Relaxed structures from a DFT study of a Si dangling bond (backed by two Si and one O) near the interface of SiO2 on Si0.75Ge0.25(001) strained to Si

They can include metastable forms and reference structures, such as a clean host or a free molecule. Learned potentials proposed many of the starting structures, and made any amorphous part.

A reaction's end (Ge20H8O69Si113), relaxed in r2SCAN:
210
Lattice="10.8886 0 0 0 10.8886 0 0.5327 0.1803 30.2467" pbc="T T T"
O 2.804 8.193 0.136
O 8.301 2.699 0.26
Si 1.646 7.1 0.586
Si 3.937 9.301 0.62
Si 1.299 1.192 0.713
Si 4.442 4.113 0.659
Si 9.132 9.098 0.719
Si 7.227 1.556 0.771
Si 9.407 3.791 0.813
Si 7.455 7.361 0.753
Si 2.851 5.442 1.863
Si 5.591 8.201 1.932
Si 8.311 5.517 1.987
Si 0.086 8.201 1.954
Si 2.837 10.882 1.997
Si 0.085 2.633 2.105
Si 5.692 2.762 2.084
Si 8.296 10.842 2.077
Si 4.21 1.395 3.332
Si 1.518 4.08 3.301
Si 4.221 6.795 3.275
Si 7 4.15 3.421
Si 9.701 6.805 3.374
Si 1.465 9.528 3.355
Si 6.859 9.552 3.399
Si 9.642 1.298 3.464
Si 2.874 2.762 4.707
Ge 0.15 5.41 4.75
Si 2.876 8.17 4.669
Si 8.299 8.188 4.707
Si 8.336 2.753 4.766
Ge 5.537 5.453 4.757
Ge 0.123 10.834 4.82
Ge 5.516 10.908 4.787
Ge 1.521 1.395 6.145
Ge 1.543 6.825 6.132
Ge 6.953 6.843 6.15
Si 4.162 9.503 6.144
Ge 6.948 1.408 6.162
Si 4.192 4.077 6.155
Si 9.675 4.059 6.173
Si 9.615 9.485 6.178
Si 5.561 2.756 7.538
Si 2.873 5.441 7.544
Si 8.314 5.428 7.517
Si 5.55 8.195 7.53
Si 11.01 8.157 7.52
Si 2.85 10.877 7.529
Si 8.299 10.885 7.542
Si 0.133 2.725 7.556
Si 4.196 1.383 8.865
Si 9.643 1.369 8.914
Si 1.519 4.066 8.896
Si 6.957 4.083 8.894
Si 4.21 6.829 8.909
Si 9.659 6.794 8.875
Si 1.483 9.514 8.882
Si 6.922 9.536 8.894
Si 8.302 8.162 10.216
Si 2.891 2.738 10.268
Si 8.304 2.745 10.289
Ge 5.58 5.437 10.287
Ge 11.008 5.405 10.269
Si 2.854 8.2 10.272
Ge 5.53 10.911 10.268
Ge 11.001 10.858 10.292
Si 9.602 9.472 11.644
Ge 1.541 1.369 11.675
Ge 6.897 1.415 11.703
Si 4.225 4.068 11.692
Si 9.66 4.064 11.701
Ge 1.517 6.793 11.673
Ge 6.983 6.83 11.693
Si 4.17 9.566 11.679
Si 11.045 2.717 13.043
Si 10.94 8.104 13.009
Si 5.561 8.235 12.993
Si 8.231 10.823 12.986
Si 2.916 5.432 13.066
Si 8.339 5.43 13.094
Si 2.863 10.903 13.133
Si 5.541 2.782 13.16
Si 9.616 1.287 14.25
Si 1.423 9.432 14.317
Si 1.558 4.055 14.405
Si 4.272 6.887 14.369
Si 6.884 9.526 14.425
Si 6.981 4.133 14.502
Si 9.649 6.798 14.499
Si 4.187 1.419 14.558
Si 10.899 10.748 15.593
Si 8.38 2.65 15.698
Si 2.812 8.161 15.699
Ge 11.094 5.408 15.816
Ge 5.771 5.738 15.839
Si 8.268 8.213 15.804
Si 3.026 2.971 15.942
Ge 5.585 10.918 15.9
O 1.069 0.875 16.328
Si 10.079 3.615 16.983
Si 7.304 1.161 17.148
Si 4.21 4.599 17.078
Si 1.819 6.574 17.116
Si 3.962 9.62 17.091
Si 9.416 9.749 17.095
O 2.32 2.626 17.445
Si 0.813 2.007 17.459
Ge 6.931 7.179 17.499
O 3.03 5.603 17.646
O 8.373 10.903 17.65
H 3.031 10.547 17.793
O 5.018 3.976 18.346
H 9.643 3.984 18.341
O 6.807 2.01 18.449
O 1.109 7.217 18.433
O 9.996 8.967 18.419
Si 5.331 8.564 18.611
O 0.331 1.238 18.799
Si 6.32 3.407 19.106
O 7.545 4.477 19.149
O 9.593 6.411 19.167
Si 10.633 7.667 19.162
Si 8.01 6.031 19.369
O 5.942 9.837 19.476
O 4.713 7.531 19.736
Si 10.908 1.219 20.379
O 5.846 3.112 20.606
O 9.312 1.137 20.717
O 11.036 8.115 20.662
O 4.663 0.786 21.03
O 0.632 2.576 20.987
O 7.757 6.35 20.955
Si 5.628 10.385 20.976
O 0.692 10.753 20.979
O 3.259 2.951 21.227
Si 4.521 7.648 21.347
Si 4.726 2.343 21.473
Si 10.933 9.411 21.622
O 7.029 10.842 21.623
O 1.548 4.896 21.749
O 3.004 7.211 21.7
Si 1.804 3.283 21.845
O 4.878 9.18 21.77
Si 8.588 0.218 21.856
O 9.354 9.682 21.887
O 5.509 6.662 22.149
Si 7.011 6.131 22.385
Si 2.334 6.036 22.594
O 7.01 4.573 22.849
O 5.235 2.543 22.997
O 0.796 9.134 23.016
O 8.768 0.956 23.279
O 1.822 2.691 23.348
O 3.525 5.255 23.349
O 7.671 7.011 23.576
O 1.368 6.679 23.712
Si 6.23 3.523 23.822
H 1.077 2.752 23.948
Si 0.659 8.044 24.2
O 10.007 7.718 24.464
Si 8.105 1.219 24.724
O 7.249 2.587 24.657
O 5.388 4.383 24.902
Si 3.961 5.133 24.889
Si 8.553 7.236 24.914
O 7.19 10.826 25.145
O 4.101 6.612 25.524
O 1.311 8.622 25.541
O 2.811 4.276 25.609
O 8.66 5.818 25.709
O 9.337 1.448 25.751
O 7.956 8.393 25.891
O 5.437 8.868 25.968
H 2.804 10.598 26.072
Si 6.884 9.585 26.154
O 0.765 2.705 26.302
Si 4.548 7.682 26.648
Si 2.128 9.442 26.669
Si 2.013 3.619 26.822
Si 10.176 2.266 26.86
O 9.389 3.653 27.186
Si 8.939 5.221 27.19
O 3.237 8.404 27.277
O 6.926 10.226 27.65
O 3.044 2.691 27.657
O 5.24 4.173 27.667
O 1.476 4.833 27.727
O 5.391 6.855 27.771
O 1.097 9.976 27.802
O 10.11 6.139 27.87
O 5.306 1.454 27.953
O 7.575 5.343 28.037
O 10.395 1.236 28.104
Si 4.532 2.839 28.274
Si 5.999 5.457 28.33
Si 6.118 0.26 28.71
Si 11.377 5.6 28.739
Si 11.002 10.777 28.804
O 9.868 9.759 29.378
O 1.341 6.748 29.504
O 5.083 10.201 29.525
H 7.703 7.293 29.568
O 7.168 0.979 29.698
O 10.735 4.538 29.765
H 2.453 2.149 29.893
O 4.482 3.095 29.878
O 5.769 5.377 29.941
H 2.178 3.939 29.958
O 0.887 0.292 30.164
H 2.419 4.608 30.162

A reaction's end (Ge20H8O69Si113), relaxed in r2SCAN:
210
Lattice="10.8886 0 0 0 10.8886 0 0.5327 0.1803 30.2467" pbc="T T T"
O 2.86 8.248 0.14
O 8.356 2.789 0.258
Si 1.691 7.154 0.547
Si 4.439 4.147 0.606
Si 3.983 9.354 0.639
Si 1.32 1.247 0.725
Si 7.287 1.624 0.757
Si 7.475 7.385 0.796
Si 9.166 9.114 0.761
Si 9.411 3.893 0.912
Si 2.829 5.444 1.804
Si 2.831 0.012 2.008
Si 5.689 2.795 2.049
Si 0.117 8.199 1.965
Si 5.604 8.227 1.954
Si 0.076 2.645 2.132
Si 8.27 5.552 2.085
Si 8.313 10.885 2.081
Si 4.22 1.421 3.32
Si 1.524 4.097 3.295
Si 4.207 6.795 3.25
Si 9.716 6.83 3.406
Si 1.473 9.538 3.369
Si 6.876 9.584 3.406
Si 9.637 1.32 3.495
Si 6.958 4.158 3.457
Si 2.885 2.783 4.703
Si 2.877 8.169 4.669
Si 8.312 8.221 4.721
Ge 5.517 0.041 4.786
Si 8.319 2.766 4.786
Ge 0.159 5.417 4.762
Ge 5.503 5.47 4.772
Ge 0.126 10.845 4.832
Ge 1.529 1.411 6.142
Ge 1.546 6.835 6.145
Ge 6.95 6.86 6.143
Si 4.165 9.512 6.138
Ge 6.94 1.418 6.182
Si 4.18 4.09 6.176
Si 9.673 4.07 6.18
Si 9.619 9.505 6.2
Si 8.309 5.443 7.517
Si 5.55 8.206 7.531
Si 11.01 8.166 7.532
Si 2.851 10.885 7.526
Si 0.133 2.732 7.558
Si 5.554 2.768 7.552
Si 2.865 5.451 7.564
Si 8.295 10.898 7.559
Si 4.19 1.388 8.872
Si 9.644 1.38 8.922
Si 1.51 4.072 8.907
Si 6.955 4.094 8.9
Si 4.211 6.839 8.915
Si 9.654 6.802 8.881
Si 1.485 9.525 8.886
Si 6.919 9.542 8.903
Si 8.296 8.166 10.225
Si 2.884 2.741 10.275
Si 8.302 2.754 10.295
Ge 5.577 5.444 10.294
Ge 10.999 5.41 10.277
Si 2.853 8.208 10.277
Ge 5.525 10.916 10.274
Ge 10.998 10.863 10.298
Si 9.598 9.475 11.649
Ge 1.536 1.372 11.684
Ge 6.896 1.418 11.706
Si 4.222 4.071 11.695
Si 9.655 4.067 11.71
Ge 1.514 6.798 11.674
Ge 6.979 6.833 11.702
Si 4.166 9.571 11.687
Si 10.934 8.103 13.011
Si 5.556 8.237 13
Si 8.226 10.824 12.992
Si 11.037 2.717 13.051
Si 2.91 5.434 13.067
Si 8.333 5.43 13.103
Si 2.857 10.903 13.14
Si 5.538 2.781 13.162
Si 9.609 1.286 14.261
Si 1.415 9.431 14.319
Si 1.552 4.057 14.405
Si 4.265 6.886 14.373
Si 6.88 9.524 14.432
Si 6.976 4.129 14.507
Si 9.646 6.797 14.504
Si 4.186 1.417 14.56
Si 10.894 10.745 15.6
Si 8.371 2.646 15.71
Si 2.797 8.155 15.701
Ge 11.087 5.403 15.82
Ge 5.767 5.735 15.838
Si 8.266 8.21 15.811
Si 3.025 2.974 15.935
Ge 5.577 10.912 15.907
O 1.071 0.873 16.325
Si 10.075 3.609 16.99
Si 4.203 4.601 17.074
Si 1.808 6.569 17.124
Si 3.952 9.606 17.09
Si 9.412 9.743 17.104
Si 7.295 1.152 17.157
O 2.323 2.628 17.439
Si 0.819 2.006 17.456
Ge 6.933 7.16 17.501
O 3.024 5.602 17.648
O 8.368 10.898 17.657
H 3.029 10.527 17.809
O 5.012 3.97 18.338
H 9.647 3.98 18.351
O 1.094 7.203 18.444
O 9.986 8.957 18.43
O 6.792 1.995 18.46
Si 5.322 8.532 18.596
O 0.358 1.234 18.801
Si 6.305 3.396 19.109
O 7.537 4.458 19.156
O 9.577 6.402 19.192
Si 10.62 7.656 19.176
Si 7.996 6.012 19.391
O 5.934 9.809 19.451
O 4.714 7.501 19.729
Si 10.896 1.201 20.371
O 5.814 3.109 20.605
O 9.292 1.101 20.656
O 11.021 8.105 20.676
Si 5.606 10.367 20.942
O 4.641 0.767 20.976
O 0.59 2.551 21.021
O 7.737 6.307 20.982
O 0.679 10.741 20.983
O 3.226 2.915 21.225
Si 4.507 7.634 21.337
Si 4.698 2.313 21.453
Si 10.916 9.404 21.633
O 7.005 10.82 21.589
O 1.54 4.884 21.698
O 2.989 7.196 21.68
O 4.85 9.172 21.745
Si 8.562 0.211 21.812
Si 1.778 3.273 21.842
O 9.337 9.681 21.895
O 5.489 6.665 22.164
Si 6.978 6.103 22.409
Si 2.31 6.018 22.561
O 6.932 4.549 22.882
O 5.204 2.478 22.98
O 0.779 9.134 23.028
O 8.722 1.005 23.203
O 3.481 5.235 23.346
O 1.796 2.747 23.373
O 7.652 6.965 23.607
O 1.326 6.654 23.664
Si 6.16 3.473 23.832
H 1 2.709 23.907
Si 0.647 8.017 24.188
O 9.994 7.701 24.454
Si 8.127 1.239 24.68
O 7.192 2.554 24.67
O 5.272 4.279 24.913
Si 3.923 5.16 24.887
Si 8.559 7.192 24.929
O 7.306 10.806 25.161
O 4.216 6.651 25.438
O 1.331 8.545 25.534
O 9.421 1.55 25.597
O 2.711 4.487 25.706
O 8.695 5.768 25.713
O 7.979 8.343 25.926
O 5.488 8.915 25.966
H 2.801 10.546 26.03
Si 6.956 9.581 26.172
O 0.806 2.737 26.376
Si 4.624 7.691 26.605
Si 2.158 9.379 26.645
Si 10.201 2.24 26.823
Si 2.058 3.64 26.895
O 9.399 3.6 27.239
Si 9.015 5.188 27.195
O 3.294 8.365 27.24
O 3.186 2.667 27.521
O 5.391 4.177 27.631
O 5.479 6.857 27.715
O 7.003 10.215 27.671
O 10.266 6.065 27.777
O 1.139 9.888 27.795
O 10.319 1.058 27.939
O 5.418 1.467 27.939
O 1.606 4.688 28.038
O 7.687 5.394 28.088
Si 4.636 2.856 28.208
Si 6.094 5.479 28.316
Si 6.213 0.28 28.718
Si 0.574 5.664 28.802
Si 11.045 10.732 28.758
H 11.069 2.592 29.226
H 0.847 2.904 29.232
O 1.444 6.889 29.406
O 9.946 9.736 29.422
H 7.754 7.304 29.608
O 5.168 10.259 29.563
O 7.275 1.022 29.677
O 4.484 3.158 29.795
O 5.8 5.413 29.919
O 0.985 0.401 30.027
O 10.747 4.909 30.021
H 2.572 2.34 30.088
